Relaxed structures: Ia-3 Ho2O3(110) on Cc Ga2Se3(010)

2 cells of Ho2O3(110) on 4 of Ga2Se3(010), with [001] along [10-1]; the film is strained by +4.7% and +3.2% in the plane and −3.0% along its normal. The learned potential PET-MAD placed the film on the substrate, for up to three pairs of terminations. DFT then relaxed up to 6 Å on each side of the interface, with the rest of the substrate held and the rest of the film rigid, and the same atoms of each slab alone.

The interface (64 Ga, 80 Ho, 120 O and 96 Se atoms), relaxed in r2SCAN+rVV10:
360
Lattice="-8.7997 6.3271 0 -9.0316 -12.6542 0 0 0 53.76" pbc="T T F"
Se -13.489 -7.317 6.774
Se -6.831 -7.317 6.774
Se -8.973 -0.99 6.774
Se -2.316 -0.99 6.774
Se -8.915 -10.363 6.926
Se -11.057 -4.035 6.926
Se -4.399 -4.035 6.926
Se -6.541 2.292 6.926
Ga -11.541 -6.254 7.381
Ga -4.883 -6.254 7.381
Ga -7.025 0.074 7.381
Ga -0.367 0.074 7.381
Ga -14.409 -6.576 8.842
Ga -7.751 -6.576 8.842
Se -14.54 -4.092 8.759
Se -7.882 -4.092 8.759
Ga -9.893 -0.249 8.842
Ga -3.235 -0.249 8.842
Se -10.024 2.235 8.759
Se -3.367 2.235 8.759
Ga -10.087 -9.674 8.862
Ga -12.229 -3.347 8.862
Ga -5.571 -3.347 8.862
Ga -7.713 2.98 8.862
Se -10.116 -7.245 9.047
Se -12.258 -0.918 9.047
Se -5.601 -0.918 9.047
Se -7.743 5.409 9.047
Ga -13.419 -9.49 10.785
Ga -15.561 -3.163 10.785
Ga -8.903 -3.163 10.785
Ga -11.045 3.164 10.785
Se -8.989 -10.542 10.875
Se -13.344 -7.161 10.858
Se -6.686 -7.161 10.858
Se -11.131 -4.215 10.875
Se -4.473 -4.215 10.875
Se -8.828 -0.834 10.858
Se -2.171 -0.834 10.858
Se -6.615 2.112 10.875
Se -16.639 -7.157 12.739
Se -9.981 -7.157 12.739
Se -14.466 -4.217 12.719
Se -7.808 -4.217 12.719
Se -12.123 -0.83 12.739
Se -5.466 -0.83 12.739
Se -9.95 2.11 12.719
Se -3.293 2.11 12.719
Ga -10.11 -9.489 12.783
Ga -12.251 -3.162 12.783
Ga -5.594 -3.162 12.783
Ga -7.736 3.166 12.783
Se -13.479 -7.228 14.601
Se -6.821 -7.228 14.601
Se -8.963 -0.901 14.601
Se -2.306 -0.901 14.601
Ga -11.136 -6.52 14.676
Ga -15.536 -3.356 14.748
Ga -8.878 -3.356 14.748
Ga -13.278 -0.192 14.676
Ga -6.62 -0.192 14.676
Ga -11.02 2.971 14.748
Ga -4.362 2.971 14.748
Ga -8.762 6.135 14.676
Se -9.079 -10.391 14.823
Se -11.221 -4.064 14.823
Se -4.564 -4.064 14.823
Se -6.705 2.263 14.823
Ga -14.509 -6.325 16.641
Ga -7.852 -6.325 16.641
Ga -9.993 0.002 16.641
Ga -3.336 0.002 16.641
Se -12.239 -10.321 16.685
Se -10.066 -7.38 16.705
Se -14.381 -3.994 16.685
Se -7.723 -3.994 16.685
Se -12.208 -1.053 16.705
Se -5.551 -1.053 16.705
Se -9.865 2.333 16.685
Se -7.692 5.274 16.705
Se -8.91 -10.321 18.572
Se -13.395 -7.38 18.552
Se -6.737 -7.38 18.552
Ga -11.181 -6.325 18.616
Ga -4.523 -6.325 18.616
Se -11.052 -3.994 18.572
Se -4.395 -3.994 18.572
Se -8.879 -1.053 18.552
Se -2.222 -1.053 18.552
Ga -6.665 0.002 18.616
Ga -0.007 0.002 18.616
Se -6.537 2.333 18.572
Se -14.55 -4.064 20.434
Se -7.892 -4.064 20.434
Se -10.034 2.263 20.434
Se -3.377 2.263 20.434
Ga -10.065 -9.683 20.509
Ga -12.207 -3.356 20.509
Ga -5.549 -3.356 20.509
Ga -7.691 2.971 20.509
Ga -14.465 -6.52 20.581
Ga -7.807 -6.52 20.581
Ga -9.949 -0.192 20.581
Ga -3.291 -0.192 20.581
Se -10.15 -7.228 20.656
Se -12.292 -0.901 20.656
Se -5.635 -0.901 20.656
Se -7.776 5.426 20.656
Se -8.995 -10.544 22.538
Ga -6.781 -9.489 22.474
Se -13.31 -7.157 22.518
Se -6.652 -7.157 22.518
Se -11.137 -4.217 22.538
Se -4.479 -4.217 22.538
Ga -8.923 -3.162 22.474
Ga -2.265 -3.162 22.474
Se -8.794 -0.83 22.518
Se -2.137 -0.83 22.518
Se -6.621 2.11 22.538
Ga -4.407 3.166 22.474
Se -7.66 5.481 24.261
Ga -10.116 -9.477 24.45
Se -9.974 -7.165 24.425
Se -14.464 -4.241 24.374
Se -7.814 -4.219 24.384
Se -12.09 -0.854 24.41
Se -5.545 -0.834 24.374
Se -9.965 2.123 24.418
Se -3.297 2.107 24.402
Ga -7.736 3.167 24.445
Ga -12.25 -3.171 24.457
Ga -5.593 -3.163 24.453
Ga -15.555 -3.207 26.293
Ga -13.358 -0.288 26.297
Ga -6.646 -0.208 26.335
Ga -4.392 3.144 26.321
Ga -8.672 6.099 26.263
Se -13.527 -7.154 26.448
Ga -11.188 -6.618 26.363
Ga -8.913 -3.342 26.363
Se -2.308 -0.828 26.362
Ga -11.085 3.057 26.372
Se -9.042 -10.43 26.483
Se -6.867 -7.181 26.493
Se -11.201 -4.113 26.502
Se -4.559 -4.101 26.468
Se -6.689 2.253 26.475
Se -9.007 -0.88 26.55
Se -14.312 -3.948 28.219
Se -7.638 -3.995 28.267
Se -9.883 2.386 28.335
Se -7.81 5.169 28.269
Se -10.246 -7.451 28.448
Se -5.612 -1.062 28.353
Se -12.402 -0.965 28.436
Ga -3.484 0.01 28.386
Se -3.347 2.384 28.361
Ga -10.292 0.067 28.553
Ga -15.02 -6.11 28.936
Ga -8.488 -6.037 29.14
O -2.767 -0.418 30.039
O -13.723 -6.885 30.105
Ho -7.414 -9.432 30.237
O -9.595 -0.421 30.225
O -7.293 -7.031 30.278
O -11.701 -3.749 30.349
Ho -5.219 -5.779 30.43
O -16.148 -5.432 30.425
Ho -9.654 -2.861 30.426
Ho -7.32 -0.069 30.386
Ho -0.587 0.407 30.448
Ho -5.255 3.488 30.43
O -4.388 -3.843 30.526
Ho -11.537 -5.854 30.589
O -9.349 -5.077 30.603
O -9.373 -9.959 30.702
Ho -2.465 -2.675 30.678
O -6.937 2.121 30.702
O -7.645 -2.199 30.984
O -9.297 4.702 31.029
O -12.813 -0.609 31.806
O -3.868 2.578 31.786
O -14.931 -3.411 31.929
Ho -5.818 -2.755 31.947
Ho -14.759 -5.948 32.014
O -5.896 -0.377 31.957
O -10.381 -7.213 32.099
Ho -12.684 -2.934 32.092
Ho -3.728 0.26 32.14
O -10.199 2.222 32.086
Ho -8.324 -6.149 32.229
Ho -8.175 3.31 32.159
Ho -10.689 -9.475 32.347
O -15.095 -8.208 32.257
O -6.259 -5.093 32.262
O -10.493 -2.291 32.404
Ho -10.653 0.021 32.355
O -1.575 0.841 32.413
O -12.654 -5.324 32.457
O -3.542 -1.966 32.466
Ho -5.107 -6.371 33.777
O -15.885 -5.504 33.818
O -9.385 -4.997 33.811
Ho -4.979 3.137 33.78
O -6.882 -2.349 33.855
O -9.279 4.458 33.905
O -9.189 -9.825 34.027
Ho -6.946 -9.472 34.001
O -7.318 -7.221 33.951
Ho -11.294 -6.366 33.985
Ho -2.333 -3.154 33.99
O -9.056 -0.334 33.962
Ho -6.778 0.019 33.996
O -7.159 2.273 33.987
O -11.937 -8.585 34.149
Ho -9.128 -2.697 34.148
O -13.527 -2.239 34.133
O -11.803 0.87 34.107
O -4.574 0.926 34.11
Ho -9.309 -12.246 34.188
O -12.704 -5.452 35.468
O -3.788 -2.289 35.468
O -14.743 -8.405 35.55
Ho -8.119 -5.861 35.561
O -5.828 -5.241 35.55
Ho -8.003 3.63 35.561
O -10.759 -2.109 35.679
O -1.843 1.054 35.679
Ho -10.507 -9.281 35.775
Ho -14.904 -6.117 35.777
Ho -5.988 -2.953 35.777
Ho -10.39 0.21 35.775
O -10.135 -6.959 35.873
O -10.019 2.531 35.873
O -15.066 -3.827 36.003
Ho -12.775 -3.208 35.991
O -6.15 -0.664 36.003
Ho -3.86 -0.045 35.991
O -17.105 -6.779 36.084
O -8.19 -3.615 36.084
O -9.091 -9.983 37.41
O -7.381 -6.829 37.409
Ho -11.734 -6.337 37.364
Ho -2.819 -3.173 37.364
O -8.976 -0.493 37.41
O -7.265 2.661 37.409
O -11.84 -8.722 37.531
O -11.724 0.769 37.531
Ho -5.172 -5.928 37.574
Ho -9.62 -2.723 37.578
O -13.595 -1.859 37.617
Ho -0.704 0.441 37.578
O -4.679 1.305 37.617
Ho -5.056 3.563 37.574
O -13.95 -6.715 37.741
O -11.523 -4.07 37.742
O -5.034 -3.552 37.741
O -2.607 -0.907 37.742
Ho -7.023 -9.043 37.785
Ho -6.907 0.447 37.785
O -8.331 -3.811 39.067
O -8.215 5.68 39.067
Ho -10.318 -9.072 39.162
O -10.46 -6.704 39.153
Ho -10.202 0.419 39.162
O -10.344 2.786 39.153
O -14.718 -4.052 39.272
O -5.802 -0.888 39.272
Ho -8.25 -6.115 39.374
Ho -12.647 -2.954 39.375
Ho -3.731 0.21 39.375
Ho -8.134 3.376 39.374
O -10.694 -11.343 39.477
O -10.578 -1.853 39.477
Ho -15.097 -6.324 39.587
O -6.04 -5.53 39.599
Ho -6.181 -3.161 39.587
O -5.924 3.961 39.599
O -8.168 -8.422 39.683
O -8.052 1.068 39.683
O -11.461 -8.679 41.01
Ho -9.474 -3.189 40.965
O -13.771 -1.836 41.009
Ho -0.559 -0.025 40.965
O -11.346 0.812 41.01
O -4.855 1.328 41.009
O -11.701 -4.046 41.133
O -2.785 -0.882 41.133
Ho -6.877 -9.51 41.171
O -13.574 -6.673 41.218
Ho -11.323 -6.305 41.178
O -4.659 -3.509 41.218
Ho -2.408 -3.141 41.178
Ho -6.761 -0.019 41.171
O -16.322 -5.412 41.339
O -9.116 -5.403 41.341
O -7.406 -2.248 41.339
O -9 4.088 41.341
Ho -13.674 -9.059 41.386
Ho -4.758 -5.895 41.386
O -8.288 -8.599 42.691
O -8.172 0.892 42.691
O -10.343 -11.584 42.774
Ho -12.508 -2.703 42.787
O -10.227 -2.093 42.774
Ho -3.592 0.46 42.787
O -6.363 -5.274 42.928
O -6.247 4.217 42.928
Ho -10.514 -9.285 42.98
Ho -14.904 -6.124 42.994
Ho -5.989 -2.96 42.994
Ho -10.398 0.206 42.98
O -14.526 -3.804 43.071
O -5.611 -0.641 43.071
O -10.67 -6.99 43.246
Ho -8.389 -6.388 43.187
O -10.554 2.5 43.246
Ho -8.274 3.103 43.187
O -12.725 -9.928 43.317
O -12.609 -0.438 43.317
Ho -7.291 -9.536 44.634
O -11.746 -3.693 44.648
O -2.83 -0.53 44.648
Ho -7.176 -0.045 44.634
O -13.498 -6.812 44.707
O -16.228 -5.535 44.731
O -4.582 -3.648 44.707
O -7.312 -2.371 44.731
O -9.572 -9.9 44.947
Ho -5.235 -5.87 44.942
O -9.206 -5.082 44.938
Ho -9.556 -2.775 44.856
O -9.456 -0.41 44.947
Ho -0.64 0.389 44.856
Ho -5.119 3.621 44.942
O -9.09 4.409 44.938
O -7.145 -7.22 45.023
O -7.029 2.271 45.023
Ho -11.386 -5.991 45.22
Ho -2.47 -2.828 45.22
O -14.777 -3.573 46.322
O -12.664 -0.625 46.299
O -5.861 -0.409 46.322
O -3.748 2.539 46.299
Ho -14.629 -5.871 46.369
Ho -5.714 -2.708 46.369
Ho -8.224 -6.143 46.503
Ho -12.607 -3.04 46.524
Ho -3.691 0.123 46.524
Ho -8.108 3.347 46.503
O -15.404 -7.981 46.632
O -10.144 -7.37 46.581
O -6.488 -4.817 46.632
O -10.028 2.12 46.581
Ho -10.767 -9.596 46.681
Ho -10.651 -0.105 46.681
O -10.428 -2.282 46.826
O -1.513 0.881 46.826
O -12.598 -5.207 46.893
O -3.682 -2.044 46.893

The strained slab of Ia-3 Ho2O3(110) alone (80 Ho and 120 O atoms), relaxed in r2SCAN+rVV10:
200
Lattice="-8.7997 6.3271 0 -9.0316 -12.6542 0 0 0 30.24" pbc="T T F"
O -11.735 -3.563 6.833
O -2.82 -0.4 6.833
Ho -7.497 -9.537 6.974
O -13.316 -7.013 6.971
O -16.306 -5.426 7.02
O -4.401 -3.85 6.971
O -7.39 -2.262 7.02
Ho -7.381 -0.047 6.974
O -7.02 -7.309 7.138
Ho -5.291 -5.846 7.146
Ho -9.639 -2.776 7.14
Ho -0.724 0.388 7.14
O -6.904 2.181 7.138
Ho -5.175 3.645 7.146
O -9.54 -9.886 7.198
O -9.424 -0.396 7.198
Ho -11.471 -5.73 7.287
O -9.35 -4.898 7.294
Ho -2.555 -2.567 7.287
O -9.234 4.593 7.294
Ho -14.749 -5.917 8.443
Ho -5.833 -2.753 8.443
O -12.766 -0.594 8.388
O -3.85 2.569 8.388
O -14.896 -3.548 8.553
O -5.98 -0.384 8.553
O -10.355 -7.204 8.681
Ho -8.316 -6.177 8.665
Ho -12.676 -2.909 8.705
Ho -3.761 0.254 8.705
O -10.239 2.287 8.681
Ho -8.2 3.313 8.665
O -15.135 -8.211 8.851
O -6.219 -5.047 8.852
Ho -10.722 -9.439 8.973
Ho -10.606 0.052 8.973
O -12.539 -5.173 9.066
O -10.492 -2.322 9.066
O -3.623 -2.009 9.066
O -1.577 0.841 9.066
Ho -5.115 -6.37 10.399
O -15.839 -5.542 10.382
O -9.375 -5.019 10.427
O -6.924 -2.378 10.382
Ho -4.999 3.121 10.399
O -9.259 4.472 10.427
O -7.296 -7.216 10.543
O -7.18 2.275 10.543
O -9.172 -9.823 10.605
Ho -6.922 -9.477 10.595
Ho -11.256 -6.332 10.584
Ho -2.341 -3.168 10.584
O -9.056 -0.332 10.605
Ho -6.806 0.014 10.595
O -11.939 -8.585 10.744
O -13.525 -2.225 10.73
O -11.823 0.905 10.744
O -4.61 0.939 10.73
Ho -9.261 -12.237 10.787
Ho -9.145 -2.747 10.787
O -14.746 -8.413 12.139
Ho -8.121 -5.868 12.149
O -12.707 -5.46 12.057
O -5.83 -5.249 12.139
O -3.791 -2.296 12.057
Ho -8.006 3.622 12.149
O -10.762 -2.117 12.268
O -1.846 1.047 12.268
Ho -10.509 -9.289 12.364
Ho -14.907 -6.124 12.366
Ho -5.991 -2.961 12.366
Ho -10.393 0.202 12.364
O -10.137 -6.967 12.462
O -10.021 2.524 12.462
O -15.068 -3.835 12.592
Ho -12.778 -3.216 12.579
O -6.153 -0.671 12.592
Ho -3.863 -0.052 12.579
O -17.108 -6.787 12.673
O -8.192 -3.623 12.673
O -9.094 -9.991 13.999
O -7.384 -6.837 13.998
Ho -11.737 -6.344 13.953
Ho -2.821 -3.181 13.953
O -8.978 -0.5 13.999
O -7.268 2.654 13.998
O -11.843 -8.729 14.12
O -11.727 0.761 14.12
Ho -5.175 -5.935 14.163
Ho -9.622 -2.73 14.167
O -13.597 -1.866 14.206
Ho -0.707 0.433 14.167
O -4.682 1.297 14.206
Ho -5.059 3.556 14.163
O -13.953 -6.723 14.33
O -11.525 -4.078 14.33
O -5.037 -3.559 14.33
O -2.61 -0.914 14.33
Ho -7.026 -9.051 14.374
Ho -6.91 0.44 14.374
O -10.462 -6.712 15.742
O -8.334 -3.818 15.656
O -10.347 2.779 15.742
O -8.218 5.672 15.656
Ho -10.32 -9.08 15.751
Ho -10.204 0.411 15.751
O -14.72 -4.059 15.861
O -5.805 -0.896 15.861
Ho -8.253 -6.123 15.963
Ho -12.65 -2.961 15.964
Ho -3.734 0.202 15.964
Ho -8.137 3.368 15.963
O -10.697 -11.351 16.066
O -10.581 -1.86 16.066
Ho -15.1 -6.332 16.175
O -6.043 -5.537 16.188
Ho -6.184 -3.168 16.175
O -5.927 3.953 16.188
O -8.17 -8.43 16.271
O -8.054 1.061 16.271
O -11.464 -8.686 17.599
Ho -9.477 -3.197 17.554
O -13.773 -1.843 17.598
Ho -0.561 -0.033 17.554
O -11.348 0.804 17.599
O -4.858 1.32 17.598
O -11.703 -4.053 17.721
O -2.788 -0.89 17.721
Ho -6.88 -9.518 17.76
O -13.577 -6.681 17.807
Ho -11.326 -6.312 17.767
O -4.661 -3.517 17.807
Ho -2.41 -3.149 17.767
Ho -6.764 -0.027 17.76
O -16.324 -5.419 17.928
O -9.118 -5.41 17.93
O -7.409 -2.256 17.928
O -9.002 4.08 17.93
Ho -13.677 -9.066 17.975
Ho -4.761 -5.903 17.975
O -8.29 -8.607 19.28
O -8.174 0.884 19.28
O -10.346 -11.592 19.363
Ho -12.511 -2.711 19.375
O -10.23 -2.101 19.363
Ho -3.595 0.453 19.375
O -6.366 -5.281 19.516
O -6.25 4.209 19.516
Ho -10.517 -9.293 19.569
Ho -14.907 -6.131 19.583
Ho -5.992 -2.968 19.583
Ho -10.401 0.198 19.569
O -14.529 -3.812 19.66
O -5.614 -0.648 19.66
O -10.673 -6.998 19.834
Ho -8.392 -6.395 19.776
O -10.556 2.493 19.834
Ho -8.276 3.095 19.776
O -12.728 -9.936 19.906
O -12.612 -0.445 19.906
Ho -7.294 -9.543 21.223
O -11.749 -3.701 21.237
O -2.833 -0.537 21.237
Ho -7.178 -0.053 21.223
O -13.501 -6.819 21.296
O -16.23 -5.543 21.32
O -4.585 -3.656 21.296
O -7.315 -2.379 21.32
Ho -9.559 -2.783 21.445
Ho -0.643 0.381 21.445
O -9.575 -9.908 21.536
Ho -5.238 -5.878 21.531
O -9.209 -5.09 21.527
O -9.459 -0.417 21.536
Ho -5.122 3.613 21.531
O -9.093 4.401 21.527
O -7.147 -7.227 21.612
O -7.031 2.263 21.612
Ho -11.389 -5.999 21.809
Ho -2.473 -2.835 21.809
O -14.779 -3.581 22.911
O -12.667 -0.633 22.887
O -5.864 -0.417 22.911
O -3.751 2.531 22.887
Ho -14.632 -5.879 22.958
Ho -5.716 -2.715 22.958
Ho -8.226 -6.151 23.092
Ho -12.61 -3.048 23.113
Ho -3.694 0.116 23.113
Ho -8.11 3.34 23.092
O -15.407 -7.989 23.221
O -10.147 -7.378 23.17
O -6.491 -4.825 23.221
O -10.031 2.113 23.17
Ho -10.77 -9.604 23.27
Ho -10.654 -0.113 23.27
O -10.431 -2.29 23.415
O -1.515 0.873 23.415
O -12.6 -5.215 23.482
O -3.685 -2.051 23.482
